Relaxed surfaces of Ag2HgSiTe2Se2 (C2)

Miller indices refer to the conventional cell with roughly a = 13.7 Å, b = 6.2 Å, c = 6.1 Å, beta = 115.9°. A slab's termination, or an adsorbate's site, needn't be the most stable one. Unless it was free, the lattice is the bulk crystal's, which may come from another functional.

A (001) slab (12 Ag, 6 Hg, 12 Se, 6 Si and 12 Te atoms), relaxed in r2SCAN+rVV10:
48
Lattice="6.0564 0 0 0 13.3766 0 0 0 30.7642" pbc="T T F"
Te 2.375 9.078 7.713
Te 5.039 2.092 7.95
Hg 3.1 0.391 8.49
Se 4.577 6.241 8.865
Ag 0.271 9.698 9.114
Ag 3.451 3.977 9.344
Se 1.06 12.606 9.338
Si 3.332 7.954 9.69
Si 0.172 1.28 10.068
Se 1.422 3.064 10.697
Se 4.504 9.632 10.816
Ag 5.728 5.154 10.891
Ag 2.951 11.739 11.002
Te 1.834 6.895 11.503
Te 4.628 0.45 11.838
Hg 0.401 8.987 12.65
Hg 3.246 2.695 12.872
Te 4.844 4.844 13.517
Te 1.796 11.283 13.526
Ag 2.834 6.835 14.045
Ag 5.968 13.184 14.174
Se 1.368 1.993 14.683
Se 4.555 8.69 14.765
Si 0.266 3.89 15.359
Si 3.294 10.468 15.406
Se 1.527 5.668 15.999
Se 4.396 12.365 16.081
Ag 2.94 1.174 16.59
Ag 5.862 7.523 16.719
Te 4.824 3.074 17.238
Te 1.816 9.514 17.247
Hg 0.218 11.663 17.892
Hg 3.429 5.371 18.114
Te 1.599 0.531 18.927
Te 4.862 7.463 19.261
Ag 5.979 2.619 19.763
Se 1.476 4.726 19.948
Ag 2.7 9.203 19.874
Se 4.45 11.294 20.068
Si 3.2 13.078 20.696
Si 0.304 6.404 21.074
Se 4.088 1.752 21.426
Ag 0.423 10.381 21.42
Ag 3.299 4.659 21.65
Se 1.549 8.117 21.899
Hg 0.072 0.591 22.275
Te 2.011 12.266 22.814
Te 5.404 5.28 23.051

A (100) slab (8 Ag, 4 Hg, 8 Se, 4 Si and 8 Te atoms), relaxed in r2SCAN+rVV10 with the first 10 atoms held:
32
Lattice="6.0241 0 0 0 6.0564 0 0 0 38.5125" pbc="T T F"
Hg 2.838 0.484 16.228
Si 5.85 3.369 16.228
Se 1.301 4.531 17.515
Te 4.648 1.822 17.858
Ag 2.473 2.852 19.2
Ag 0.019 5.88 19.312
Te 3.867 4.85 20.655
Se 1.19 1.503 20.998
Si 2.665 0.341 22.284
Hg 5.677 3.512 22.284
Ag 0.044 0.288 8.381
Te 4.038 4.733 8.492
Se 1.93 1.808 8.772
Hg 5.995 3.443 10.081
Si 2.985 0.334 10.155
Se 4.516 1.43 11.454
Te 1.691 4.907 11.775
Ag 3.204 2.951 13.083
Ag 5.641 5.943 13.305
Te 1.087 1.883 14.585
Se 4.331 4.493 14.957
Se 4.184 1.465 23.555
Te 1.404 4.911 23.927
Ag 2.874 2.915 25.208
Ag 5.311 5.979 25.43
Te 0.8 1.878 26.737
Se 3.999 4.458 27.058
Hg 2.52 0.415 28.432
Si 5.53 3.362 28.357
Se 0.562 4.836 29.74
Te 4.477 1.705 30.02
Ag 2.447 3.317 30.131

A (100) slab (8 Ag, 4 Hg, 8 Se, 4 Si and 8 Te atoms), relaxed in r2SCAN+rVV10 with the first 10 atoms held:
32
Lattice="6.0241 0 0 0 6.0564 0 0 0 38.7366" pbc="T T F"
Si 3.012 0.341 16.34
Hg 0 3.512 16.34
Se 4.487 1.503 17.627
Te 1.81 4.85 17.97
Ag 5.658 5.88 19.312
Ag 3.204 2.852 19.424
Te 1.029 1.822 20.767
Se 4.376 4.531 21.11
Hg 2.838 0.484 22.396
Si 5.85 3.369 22.396
Ag 0.047 0.126 8.507
Te 1.666 2.144 8.583
Se 4.585 4.275 8.936
Hg 3.201 0.362 10.186
Si 0.142 3.322 10.286
Se 1.538 4.582 11.594
Te 5.006 1.731 11.89
Ag 2.83 2.854 13.115
Ag 0.345 5.882 13.513
Te 4.175 4.807 14.723
Se 1.594 1.553 15.034
Se 1.245 4.581 23.702
Te 4.688 1.779 24.013
Ag 2.493 2.854 25.223
Ag 0.008 5.882 25.621
Te 3.856 4.76 26.847
Se 1.301 1.554 27.143
Si 2.696 0.294 28.451
Hg 5.661 3.39 28.551
Se 4.278 1.247 29.801
Ag 2.791 3.154 30.229
Te 1.172 5.173 30.154
